Relaxed structures from a DFT study of Ca on Zn's site at the intrinsic stacking fault on (111) in ZnTe (F-43m)

They can include metastable forms and reference structures, such as a clean host or a free molecule. Learned potentials proposed many of the starting structures, and made any amorphous part.

A guest at one site (CaTe96Zn95), relaxed in r2SCAN:
192
Lattice="12.9704 -7.4884 0 0 14.9769 0 0 0 28.2747" pbc="T T T"
Te 10.811 -3.747 2.631
Te -0.001 -0.001 2.629
Te 4.322 0 2.629
Te 8.644 0.001 2.622
Te 12.969 -0.003 2.622
Te 2.161 3.743 2.629
Te 6.48 3.741 2.632
Te 10.81 3.744 2.622
Te 4.323 7.485 2.622
Te 8.648 7.489 2.622
Te 2.16 11.236 2.631
Te 6.482 11.233 2.622
Zn 8.643 -4.991 3.498
Zn 2.161 -1.244 3.514
Zn 6.485 -1.249 3.505
Zn 10.804 -1.248 3.499
Zn 0.003 2.493 3.515
Zn 4.318 2.493 3.515
Zn 8.649 2.498 3.498
Zn 2.161 6.24 3.505
Zn 6.488 6.241 3.499
Zn 10.807 6.239 3.505
Zn 0 9.98 3.499
Zn 4.321 9.98 3.499
Te 8.638 -4.986 6.142
Te 10.798 -1.246 6.142
Te 8.654 2.502 6.142
Te 6.494 6.243 6.142
Te 10.809 6.24 6.15
Te 0.001 9.973 6.142
Te 4.32 9.974 6.142
Te 2.161 -1.244 6.161
Te 6.483 -1.248 6.15
Te 0.004 2.492 6.161
Te 4.318 2.492 6.162
Te 2.161 6.238 6.15
Zn 10.796 -6.234 7.014
Zn 8.643 -2.495 7.035
Zn 12.957 -2.491 7.015
Zn 10.808 1.247 7.027
Zn 6.495 1.254 7.014
Zn 4.334 4.997 7.015
Zn 8.649 4.993 7.035
Zn 2.161 8.732 7.035
Zn 6.484 8.736 7.027
Zn 0 12.466 7.014
Zn 4.322 12.467 7.015
Zn 2.161 1.247 7.072
Te 8.643 -2.495 9.683
Te 12.945 -2.482 9.655
Te 2.161 1.247 9.731
Te 10.808 1.247 9.671
Te 6.511 1.262 9.655
Te 4.348 5.007 9.655
Te 8.65 4.994 9.682
Te 2.161 8.731 9.683
Te 6.484 8.736 9.671
Te 10.782 8.75 9.654
Te -0.001 12.45 9.654
Te 4.323 12.451 9.655
Zn 4.376 -0.031 10.503
Zn 2.161 3.803 10.503
Zn 12.916 7.457 10.503
Zn 10.803 -3.742 10.574
Zn 8.654 0.001 10.57
Zn 12.965 0.005 10.57
Zn 6.49 3.747 10.574
Zn 10.806 3.736 10.569
Zn 4.328 7.493 10.57
Zn 8.639 7.489 10.569
Zn 2.161 11.226 10.574
Zn 6.487 11.225 10.57
Te 4.599 -0.158 13.125
Te 2.163 4.061 13.124
Te 12.695 7.33 13.124
Te 10.82 -3.75 13.234
Te 8.706 -0.018 13.226
Te 12.958 0.059 13.226
Te 6.476 3.738 13.234
Te 10.764 3.703 13.226
Te 4.338 7.548 13.226
Te 8.588 7.47 13.226
Te 2.162 11.245 13.234
Te 6.531 11.192 13.226
Ca 2.161 1.248 14.049
Zn 8.659 -2.502 14.126
Zn 12.93 -2.413 14.132
Zn 6.579 1.242 14.133
Zn 10.81 1.248 14.148
Zn 12.919 4.915 14.131
Zn 8.636 4.986 14.127
Zn 4.366 5.076 14.133
Zn 2.163 8.75 14.126
Zn 6.486 8.737 14.148
Zn 10.716 8.73 14.132
Zn 4.376 12.404 14.132
Te 4.33 -2.498 16.787
Te 8.649 -2.496 16.782
Te 6.492 1.247 16.787
Te 10.81 1.249 16.797
Te 0.002 4.999 16.787
Te 4.326 4.999 16.787
Te 8.649 4.993 16.783
Te 12.967 4.99 16.786
Te 2.163 8.738 16.782
Te 6.487 8.737 16.797
Te 10.805 8.735 16.786
Te 2.163 1.249 17.032
Zn 6.49 -3.743 17.679
Zn 10.809 -3.742 17.672
Zn 4.36 -0.019 17.732
Zn 8.65 -0.002 17.679
Zn 6.489 3.747 17.672
Zn 10.808 3.745 17.679
Zn 2.164 3.785 17.732
Zn 0.003 7.492 17.679
Zn 4.323 7.492 17.679
Zn 8.647 7.487 17.679
Zn 12.937 7.469 17.733
Zn 2.164 11.232 17.672
Te 6.492 -3.744 20.324
Te 10.812 -3.745 20.317
Te 8.652 -0.004 20.324
Te 6.484 3.744 20.318
Te 10.804 3.745 20.324
Te 0.004 7.495 20.324
Te 4.322 7.495 20.324
Te 8.645 7.485 20.324
Te 2.163 11.236 20.317
Te 4.349 -0.013 20.368
Te 2.163 3.773 20.368
Te 12.947 7.475 20.369
Zn 8.652 -4.995 21.201
Zn 6.507 -1.259 21.232
Zn 2.163 -1.249 21.209
Zn 10.815 -1.249 21.201
Zn 0 2.498 21.209
Zn 4.326 2.498 21.21
Zn 8.644 2.493 21.201
Zn 6.481 6.24 21.201
Zn 10.789 6.229 21.232
Zn 2.163 6.265 21.232
Zn 0 9.991 21.201
Zn 4.326 9.991 21.201
Te 8.649 -4.994 23.848
Te 10.812 -1.249 23.848
Te 8.645 2.495 23.848
Te 6.483 6.24 23.848
Te 0 9.988 23.848
Te 4.324 9.988 23.848
Te 6.495 -1.253 23.871
Te 2.162 -1.249 23.856
Te -0.001 2.497 23.856
Te 4.325 2.497 23.856
Te 10.799 6.235 23.871
Te 2.162 6.252 23.871
Zn 10.808 -6.24 24.734
Zn 4.324 -2.496 24.734
Zn 8.657 -2.502 24.739
Zn 2.162 1.249 24.732
Zn 6.486 1.248 24.734
Zn 10.809 1.248 24.726
Zn 0 4.993 24.734
Zn 4.324 4.993 24.734
Zn 8.637 4.987 24.739
Zn 2.162 8.749 24.739
Zn 6.485 8.737 24.726
Zn 0 12.481 24.734
Te 10.809 -6.241 27.379
Te 4.322 -2.496 27.379
Te 8.652 -2.5 27.382
Te 2.161 1.248 27.378
Te 6.484 1.248 27.379
Te 10.808 1.248 27.371
Te 0 4.991 27.379
Te 4.322 4.992 27.379
Te 8.641 4.989 27.382
Te 2.161 8.742 27.382
Te 6.484 8.736 27.371
Te 0 12.481 27.379
Zn 6.485 -3.745 28.252
Zn 10.812 -3.747 28.262
Zn 0 0 28.258
Zn 4.322 0 28.258
Zn 8.647 0 28.252
Zn 2.161 3.743 28.258
Zn 6.48 3.742 28.263
Zn 10.808 3.744 28.252
Zn -0.001 7.489 28.252
Zn 4.323 7.489 28.252
Zn 8.646 7.488 28.252
Zn 2.161 11.237 28.262

A guest at one site (CaTe96Zn95), relaxed in r2SCAN:
192
Lattice="12.9704 -7.4884 0 0 14.9769 0 0 0 28.2747" pbc="T T T"
Te 6.466 -3.733 2.606
Te 10.807 -3.747 2.616
Te 0 0 2.623
Te 4.322 0.002 2.616
Te 8.647 0 2.629
Te 2.163 3.742 2.616
Te 10.811 3.744 2.616
Te 6.504 3.755 2.606
Te 0 7.466 2.606
Te 4.323 7.488 2.629
Te 8.648 7.49 2.616
Te 2.159 11.233 2.616
Zn 8.626 -4.981 3.463
Zn 10.807 -1.255 3.505
Zn 2.163 -1.249 3.501
Zn 6.48 -1.243 3.505
Zn 0 2.497 3.501
Zn 4.344 2.508 3.463
Zn 8.654 2.498 3.505
Zn 2.163 6.233 3.505
Zn 6.49 6.245 3.505
Zn 10.808 6.24 3.501
Zn 0 9.96 3.463
Zn 4.317 9.986 3.505
Te 8.605 -4.968 6.098
Te 2.16 -1.247 6.147
Te 0 2.494 6.147
Te 4.365 2.52 6.098
Te 10.81 6.241 6.147
Te 0 9.937 6.098
Te 10.807 -1.26 6.152
Te 6.475 -1.241 6.152
Te 8.658 2.501 6.152
Te 2.163 6.228 6.152
Te 6.495 6.248 6.152
Te 4.312 9.989 6.152
Zn 10.76 -6.213 6.959
Zn 4.319 -2.493 7.044
Zn 8.636 -2.491 7.031
Zn 10.81 1.236 7.031
Zn 2.21 1.276 6.958
Zn 6.495 1.255 7.031
Zn 0 4.987 7.044
Zn 4.334 4.997 7.031
Zn 8.652 4.995 7.044
Zn 2.161 8.725 7.031
Zn 6.475 8.743 7.031
Zn 0 12.425 6.958
Te 10.564 -6.099 9.578
Te 2.409 1.391 9.577
Te 0 12.196 9.578
Te 4.312 -2.49 9.695
Te 8.602 -2.462 9.679
Te 10.801 1.192 9.679
Te 6.538 1.269 9.679
Te 0 4.979 9.695
Te 4.368 5.026 9.679
Te 8.658 4.999 9.694
Te 2.17 8.681 9.679
Te 6.434 8.758 9.679
Zn 6.471 -3.736 10.583
Zn 10.758 -3.677 10.579
Ca 0.002 -0.001 10.584
Zn 4.408 0.011 10.579
Zn 8.647 0 10.587
Zn 10.776 3.666 10.579
Zn 2.213 3.812 10.579
Zn 6.499 3.752 10.583
Zn 0.001 7.473 10.583
Zn 4.324 7.488 10.587
Zn 8.564 7.5 10.578
Zn 2.194 11.155 10.579
Te 6.485 -3.744 13.24
Te 10.805 -3.744 13.239
Te 4.326 0.003 13.239
Te 8.647 0 13.24
Te 2.166 3.745 13.239
Te 6.486 3.745 13.24
Te 10.811 3.741 13.239
Te 0 7.488 13.24
Te 4.324 7.488 13.24
Te 8.645 7.491 13.238
Te 2.161 11.229 13.239
Te 0 0 13.539
Zn 4.324 -2.496 14.134
Zn 8.647 -2.494 14.134
Zn 6.488 1.247 14.134
Zn 10.807 1.247 14.134
Zn 0 4.992 14.134
Zn 4.324 4.994 14.134
Zn 8.647 4.992 14.134
Zn 2.164 8.735 14.134
Zn 6.484 8.735 14.134
Zn 10.764 -6.215 14.207
Zn 2.206 1.273 14.206
Zn 0.001 12.43 14.206
Te 10.785 -6.226 16.848
Te 4.321 -2.494 16.79
Te 8.644 -2.494 16.788
Te 6.49 1.25 16.788
Te 10.809 1.244 16.788
Te 2.187 1.262 16.848
Te 0.001 4.988 16.79
Te 4.328 4.995 16.788
Te 8.651 4.994 16.79
Te 2.163 8.732 16.788
Te 6.482 8.738 16.788
Te 0.001 12.452 16.848
Zn 6.483 -3.743 17.673
Zn 10.804 -3.726 17.698
Zn 0.001 0 17.67
Zn 4.343 -0.004 17.697
Zn 8.648 0 17.674
Zn 6.489 3.746 17.673
Zn 10.797 3.73 17.697
Zn 2.169 3.763 17.697
Zn 0.001 7.485 17.673
Zn 4.324 7.488 17.674
Zn 8.629 7.484 17.698
Zn 2.176 11.218 17.697
Te 6.487 -3.745 20.319
Te 10.809 -3.736 20.336
Te 0.001 0 20.32
Te 4.331 -0.004 20.336
Te 8.648 0 20.319
Te 6.484 3.743 20.319
Te 10.802 3.74 20.336
Te 2.163 3.752 20.336
Te 0.001 7.49 20.319
Te 4.324 7.488 20.319
Te 8.64 7.485 20.336
Te 2.169 11.228 20.336
Zn 8.647 -4.992 21.204
Zn 6.493 -1.252 21.207
Zn 2.161 -1.247 21.201
Zn 10.809 -1.24 21.207
Zn 0.001 2.495 21.201
Zn 4.325 2.496 21.204
Zn 8.64 2.492 21.207
Zn 2.162 6.249 21.207
Zn 6.479 6.236 21.207
Zn 10.81 6.241 21.201
Zn 0.001 9.983 21.204
Zn 4.331 9.98 21.207
Te 8.647 -4.992 23.849
Te 2.161 -1.248 23.845
Te 6.489 -1.25 23.849
Te 10.809 -1.245 23.849
Te 0 2.494 23.845
Te 4.324 2.496 23.849
Te 8.644 2.494 23.849
Te 2.162 6.243 23.849
Te 6.482 6.239 23.849
Te 10.81 6.241 23.845
Te 0 9.984 23.849
Te 4.327 9.982 23.849
Zn 10.809 -6.241 24.726
Zn 4.323 -2.496 24.719
Zn 8.649 -2.496 24.73
Zn 2.162 1.248 24.726
Zn 6.484 1.246 24.73
Zn 10.808 1.25 24.729
Zn 0 4.991 24.719
Zn 4.322 4.992 24.729
Zn 8.648 4.993 24.719
Zn 2.163 8.738 24.73
Zn 6.487 8.734 24.73
Zn 0 12.481 24.726
Te 10.809 -6.241 27.37
Te 4.319 -2.494 27.361
Te 8.647 -2.495 27.373
Te 2.161 1.247 27.37
Te 6.486 1.248 27.373
Te 10.808 1.247 27.373
Te 0 4.987 27.361
Te 4.324 4.993 27.373
Te 8.652 4.995 27.361
Te 2.162 8.735 27.373
Te 6.484 8.736 27.373
Te 0 12.481 27.37
Zn 6.478 -3.74 28.239
Zn 10.81 -3.745 28.247
Zn 4.323 -0.001 28.247
Zn 2.161 3.744 28.247
Zn 6.493 3.748 28.239
Zn 10.808 3.745 28.247
Zn 0 7.48 28.239
Zn 8.648 7.487 28.247
Zn 2.162 11.233 28.247
Zn 0 0 28.252
Zn 8.647 0 28.257
Zn 4.324 7.488 28.257

A guest at one site (CaTe96Zn95), relaxed in r2SCAN:
192
Lattice="12.9704 -7.4884 0 0 14.9769 0 0 0 28.2747" pbc="T T T"
Te 6.492 -3.748 2.638
Te 10.81 -3.745 2.636
Te 0.001 0 2.633
Te 4.323 0 2.635
Te 8.648 0 2.624
Te 2.162 3.743 2.636
Te 6.48 3.741 2.637
Te 10.81 3.745 2.636
Te 0.001 7.495 2.637
Te 4.324 7.488 2.624
Te 8.648 7.488 2.636
Te 2.162 11.233 2.635
Zn 8.652 -4.995 3.52
Zn 2.161 -1.248 3.515
Zn 6.488 -1.248 3.507
Zn 10.808 -1.247 3.507
Zn 0.001 2.495 3.515
Zn 4.32 2.493 3.519
Zn 8.647 2.494 3.507
Zn 2.163 6.242 3.507
Zn 6.484 6.24 3.507
Zn 10.811 6.241 3.515
Zn 0.001 9.989 3.519
Zn 4.325 9.983 3.507
Te 8.652 -4.995 6.164
Te 2.162 -1.248 6.161
Te 6.487 -1.247 6.15
Te 10.808 -1.249 6.151
Te 0.001 2.494 6.161
Te 4.32 2.493 6.164
Te 8.649 2.494 6.15
Te 2.165 6.24 6.151
Te 6.485 6.242 6.151
Te 10.811 6.241 6.161
Te 0.001 9.989 6.164
Te 4.324 9.982 6.15
Zn 10.814 -6.243 7.05
Zn 4.327 -2.498 7.026
Zn 8.646 -2.496 7.031
Zn 2.159 1.245 7.049
Zn 6.488 1.249 7.031
Zn 10.81 1.245 7.031
Zn 0.001 4.995 7.026
Zn 4.327 4.993 7.031
Zn 8.646 4.99 7.026
Zn 2.163 8.734 7.031
Zn 6.485 8.738 7.031
Zn 0.001 12.485 7.049
Te 10.813 -6.243 9.696
Te 4.33 -2.5 9.668
Te 8.643 -2.494 9.674
Te 2.16 1.246 9.696
Te 10.81 1.242 9.674
Te 6.491 1.251 9.674
Te 0.001 4.998 9.668
Te 4.33 4.995 9.674
Te 8.643 4.989 9.668
Te 2.162 8.73 9.674
Te 6.481 8.74 9.674
Te 0.001 12.484 9.696
Zn 10.809 -3.732 10.549
Zn 4.336 -0.005 10.549
Zn 10.8 3.737 10.548
Zn 2.164 3.756 10.549
Zn 8.637 7.483 10.549
Zn 2.173 11.225 10.549
Zn 6.487 -3.745 10.57
Zn 0.001 0 10.607
Zn 8.648 0 10.564
Zn 6.486 3.744 10.57
Zn 0.001 7.489 10.57
Zn 4.325 7.488 10.564
Te 6.492 -3.748 13.227
Te 10.81 -3.715 13.199
Te 4.351 -0.016 13.198
Te 8.648 -0.001 13.217
Te 6.48 3.74 13.226
Te 10.783 3.729 13.198
Te 2.162 3.774 13.198
Te 0.001 7.495 13.226
Te 4.324 7.488 13.217
Te 8.622 7.473 13.198
Te 2.189 11.217 13.198
Te 0.002 0 13.277
Zn 10.757 -6.211 14.052
Zn 4.331 -2.5 14.12
Zn 8.646 -2.49 14.12
Zn 6.493 1.245 14.119
Zn 10.804 1.243 14.12
Zn 2.216 1.279 14.053
Zn 0.001 5 14.12
Zn 4.326 4.999 14.119
Zn 8.641 4.988 14.12
Zn 2.168 8.731 14.12
Zn 6.479 8.734 14.12
Zn 0 12.419 14.052
Te 10.529 -6.079 16.671
Te 2.44 1.409 16.672
Te -0.001 12.158 16.671
Te 4.316 -2.492 16.777
Te 8.604 -2.456 16.775
Te 10.794 1.19 16.775
Te 6.542 1.265 16.775
Te 0 4.984 16.777
Te 4.367 5.033 16.775
Te 8.654 4.996 16.777
Te 2.175 8.679 16.775
Te 6.428 8.753 16.775
Ca -0.001 0 17.572
Zn 6.475 -3.739 17.669
Zn 10.763 -3.664 17.675
Zn 4.416 0 17.674
Zn 8.646 0 17.691
Zn 10.762 3.664 17.675
Zn 2.209 3.825 17.675
Zn 6.495 3.75 17.669
Zn -0.001 7.477 17.669
Zn 4.323 7.489 17.691
Zn 8.554 7.488 17.675
Zn 2.208 11.153 17.675
Te 6.483 -3.743 20.316
Te 10.809 -3.739 20.32
Te 4.327 -0.003 20.32
Te 8.647 0 20.332
Te 2.16 3.749 20.32
Te 6.486 3.745 20.316
Te 10.803 3.743 20.32
Te 0 7.487 20.316
Te 4.323 7.489 20.332
Te 8.643 7.485 20.32
Te 2.166 11.231 20.32
Te 0 0 20.556
Zn 8.645 -4.991 21.198
Zn 6.486 -1.25 21.209
Zn 10.81 -1.246 21.209
Zn 4.324 2.497 21.198
Zn 8.644 2.497 21.209
Zn 2.16 6.242 21.209
Zn 6.484 6.238 21.209
Zn -0.001 9.983 21.198
Zn 4.325 9.985 21.209
Zn 2.194 -1.266 21.264
Zn 0 2.533 21.263
Zn 10.777 6.222 21.263
Te 8.648 -4.993 23.846
Te 4.321 2.495 23.846
Te 0 9.987 23.846
Te 2.185 -1.262 23.899
Te 6.488 -1.253 23.856
Te 10.811 -1.243 23.855
Te -0.001 2.524 23.899
Te 8.641 2.496 23.856
Te 2.159 6.245 23.856
Te 6.482 6.236 23.856
Te 10.784 6.227 23.899
Te 4.329 9.984 23.855
Zn 10.806 -6.239 24.74
Zn 8.652 -2.498 24.732
Zn 2.164 1.25 24.74
Zn 6.481 1.245 24.732
Zn 10.807 1.254 24.732
Zn 4.318 4.991 24.732
Zn 2.163 8.742 24.732
Zn 6.489 8.733 24.732
Zn -0.001 12.478 24.74
Zn 4.343 -2.508 24.763
Zn 0 5.015 24.763
Zn 8.627 4.981 24.763
Te 10.807 -6.24 27.387
Te 4.333 -2.502 27.402
Te 8.65 -2.498 27.378
Te 2.163 1.249 27.387
Te 6.482 1.246 27.378
Te 10.809 1.251 27.378
Te 0 5.003 27.402
Te 4.321 4.991 27.378
Te 8.638 4.987 27.402
Te 2.162 8.74 27.378
Te 6.488 8.735 27.378
Te 0 12.479 27.386
Zn 6.496 -3.75 28.269
Zn 10.809 -3.744 28.266
Zn 0 0 28.262
Zn 4.324 0 28.265
Zn 8.647 0 28.254
Zn 2.162 3.745 28.266
Zn 6.475 3.738 28.269
Zn 10.808 3.744 28.266
Zn 0 7.5 28.269
Zn 4.324 7.488 28.254
Zn 8.647 7.488 28.266
Zn 2.162 11.232 28.266

A guest at one site (CaTe96Zn95), relaxed in r2SCAN:
192
Lattice="12.9704 -7.4884 0 0 14.9769 0 0 0 28.2747" pbc="T T T"
Zn 4.372 -0.027 0.069
Zn 2.162 3.8 0.069
Zn 12.923 7.461 0.07
Te 6.492 -3.746 2.638
Te 10.811 -3.745 2.632
Te 8.652 -0.005 2.638
Te 6.483 3.743 2.632
Te 10.803 3.743 2.638
Te 0.002 7.495 2.639
Te 4.322 7.495 2.638
Te 8.643 7.484 2.638
Te 2.162 11.235 2.632
Te 4.355 -0.018 2.702
Te 2.162 3.78 2.702
Te 12.94 7.471 2.702
Zn 12.968 -4.99 3.53
Zn 10.815 -1.249 3.516
Zn 4.327 2.498 3.53
Zn 8.643 2.492 3.516
Zn 12.969 2.502 3.516
Zn 6.48 6.239 3.516
Zn 4.326 9.99 3.516
Zn 8.652 9.98 3.516
Zn 2.162 13.725 3.53
Zn 6.514 -1.264 3.556
Zn 10.781 6.224 3.556
Zn 2.162 6.273 3.556
Te 8.65 -4.994 6.163
Te 12.969 -4.991 6.175
Te 6.498 -1.255 6.192
Te 10.812 -1.25 6.163
Te 4.327 2.497 6.175
Te 8.645 2.494 6.163
Te 6.483 6.239 6.163
Te 10.797 6.233 6.192
Te 2.162 6.254 6.192
Te 0 9.988 6.163
Te 4.324 9.988 6.163
Te 2.162 13.726 6.175
Zn 2.163 1.248 7.048
Zn 10.809 1.248 7.039
Zn 6.486 8.736 7.039
Zn 10.807 -6.241 7.051
Zn 4.326 -2.498 7.051
Zn 8.66 -2.503 7.057
Zn 6.488 1.247 7.051
Zn 0 4.994 7.051
Zn 4.325 4.994 7.051
Zn 8.635 4.985 7.057
Zn 2.163 8.751 7.057
Zn -0.001 12.479 7.051
Te 10.809 -6.24 9.695
Te 4.324 -2.497 9.695
Te 8.652 -2.499 9.698
Te 2.162 1.248 9.692
Te 6.486 1.248 9.695
Te 10.809 1.248 9.684
Te 0 4.992 9.695
Te 4.325 4.992 9.695
Te 8.643 4.989 9.698
Te 2.162 8.741 9.698
Te 6.486 8.736 9.684
Te 0.001 12.48 9.695
Zn 10.812 -3.746 10.583
Zn 0.001 0 10.576
Zn 4.324 0 10.576
Zn 8.65 0.001 10.573
Zn 2.163 3.744 10.576
Zn 6.483 3.743 10.583
Zn 10.809 3.742 10.572
Zn -0.001 7.489 10.573
Zn 4.326 7.49 10.572
Zn 8.646 7.489 10.573
Zn 2.163 11.235 10.583
Zn 6.486 11.23 10.573
Te 10.808 -3.744 13.234
Te 0.001 0 13.229
Te 4.323 0 13.229
Te 8.649 0.003 13.226
Te 12.967 -0.001 13.225
Te 2.162 3.743 13.229
Te 6.487 3.745 13.234
Te 10.812 3.741 13.225
Te 4.328 7.487 13.225
Te 8.646 7.492 13.225
Te 2.162 11.231 13.234
Te 6.483 11.229 13.226
Zn 4.325 -2.496 14.117
Zn 8.64 -2.493 14.108
Zn 2.162 1.248 14.121
Zn 6.486 1.246 14.116
Zn 10.809 1.248 14.123
Zn 0.001 4.993 14.116
Zn 4.323 4.993 14.116
Zn 8.654 4.996 14.108
Zn 2.162 8.728 14.108
Zn 6.486 8.736 14.123
Zn 10.809 8.735 14.116
Zn -0.001 12.481 14.116
Te 10.81 -6.238 16.767
Te 8.628 -2.485 16.757
Te 12.969 -2.498 16.767
Te 2.162 1.248 16.774
Te 10.809 1.248 16.777
Te 6.485 1.25 16.767
Te 4.326 4.991 16.767
Te 8.666 5.003 16.757
Te 2.162 8.714 16.757
Te 6.486 8.736 16.777
Te 0.003 12.48 16.767
Te 4.321 12.48 16.768
Zn 10.788 -3.732 17.621
Zn 6.506 3.756 17.621
Zn 2.162 11.208 17.62
Zn -0.001 -0.001 17.656
Zn 4.325 -0.001 17.656
Zn 8.643 0.005 17.659
Zn 12.969 -0.006 17.659
Zn 2.162 3.746 17.656
Zn 10.815 3.745 17.659
Zn 4.326 7.482 17.659
Zn 8.652 7.493 17.659
Zn 6.479 11.234 17.659
Te 10.768 -3.721 20.253
Te 0.001 0.001 20.3
Te 4.323 0.001 20.3
Te 8.639 0.007 20.305
Te 12.968 -0.011 20.305
Te 2.162 3.743 20.3
Te 10.819 3.748 20.305
Te 6.526 3.768 20.253
Te 4.326 7.478 20.305
Te 8.655 7.496 20.305
Te 2.162 11.185 20.253
Te 6.475 11.236 20.305
Zn 12.924 -4.965 21.113
Zn 4.37 2.523 21.112
Zn 2.162 13.675 21.111
Zn 8.638 -4.986 21.185
Zn 6.482 -1.246 21.192
Zn 10.799 -1.243 21.185
Zn 8.656 2.502 21.185
Zn 2.162 6.236 21.192
Zn 6.495 6.245 21.185
Zn 10.812 6.242 21.192
Zn 0.001 9.974 21.186
Zn 4.323 9.974 21.186
Te 12.729 -4.853 23.732
Te 4.565 2.636 23.732
Te 2.162 13.449 23.731
Te 6.477 -1.243 23.842
Te 10.768 -1.214 23.835
Te 12.962 2.444 23.835
Te 8.697 2.515 23.835
Te 2.162 6.232 23.842
Te 10.817 6.245 23.842
Te 6.526 6.274 23.835
Te 4.333 9.933 23.835
Te 8.597 10.003 23.835
Zn 8.635 -2.49 24.73
Zn 12.926 -2.428 24.725
Zn 10.809 1.248 24.739
Zn 6.566 1.253 24.725
Zn 12.934 4.92 24.726
Zn 8.659 4.999 24.73
Zn 4.368 5.06 24.726
Zn 2.162 8.723 24.73
Zn 6.485 8.736 24.739
Zn 10.728 8.742 24.725
Zn 4.36 12.409 24.726
Ca 2.162 1.247 24.752
Te 4.327 -2.497 27.378
Te 8.647 -2.496 27.377
Te 6.488 1.246 27.377
Te 10.809 1.248 27.385
Te 0.001 4.995 27.377
Te 4.323 4.996 27.377
Te 8.648 4.993 27.377
Te 12.968 4.992 27.377
Te 2.162 8.736 27.377
Te 6.486 8.737 27.384
Te 10.807 8.734 27.377
Te 2.162 1.248 27.708
Zn 6.487 -3.744 28.265
Zn 10.809 -3.744 28.259
Zn 8.648 -0.001 28.265
Zn 6.485 3.744 28.26
Zn 10.808 3.744 28.265
Zn 0.001 7.49 28.265
Zn 4.323 7.49 28.265
Zn 8.647 7.488 28.265
Zn 2.162 11.233 28.26
